Relaxed surfaces of ThS (Fm-3m)

Miller indices refer to the conventional cell with roughly a = 5.7 Å. A slab's termination, or an adsorbate's site, needn't be the most stable one. Unless it was free, the lattice is the bulk crystal's, which may come from another functional.

A (100) slab (5 S and 5 Th atoms), relaxed in r2SCAN+rVV10:
10
Lattice="4.034 0 0 0 4.034 0 0 0 27.03" pbc="T T F"
S 2.017 2.017 7.604
Th 0 0 7.98
Th 2.017 2.017 10.61
S 0 0 10.708
Th 0 0 13.515
S 2.017 2.017 13.515
S 0 0 16.322
Th 2.017 2.017 16.42
Th 0 0 19.05
S 2.017 2.017 19.426

A (100) slab with S2 beyond the crystal's formula (10 S and 8 Th atoms), relaxed in r2SCAN+rVV10:
18
Lattice="4.034 0 0 0 8.0681 0 0 0 27.03" pbc="T T F"
S 0 0.125 7.798
S 0 3.91 7.798
Th 2.017 2.017 7.982
Th 0 0.018 10.631
Th 0 4.016 10.631
S 2.017 6.051 10.577
S 2.017 2.017 10.706
Th 2.017 2.017 13.515
S 0 4.053 13.515
Th 2.017 6.051 13.515
S 0 8.049 13.515
S 2.017 2.017 16.324
Th 0 0.018 16.399
Th 0 4.016 16.399
S 2.017 6.051 16.453
Th 2.017 2.017 19.048
S 0 0.125 19.232
S 0 3.91 19.232
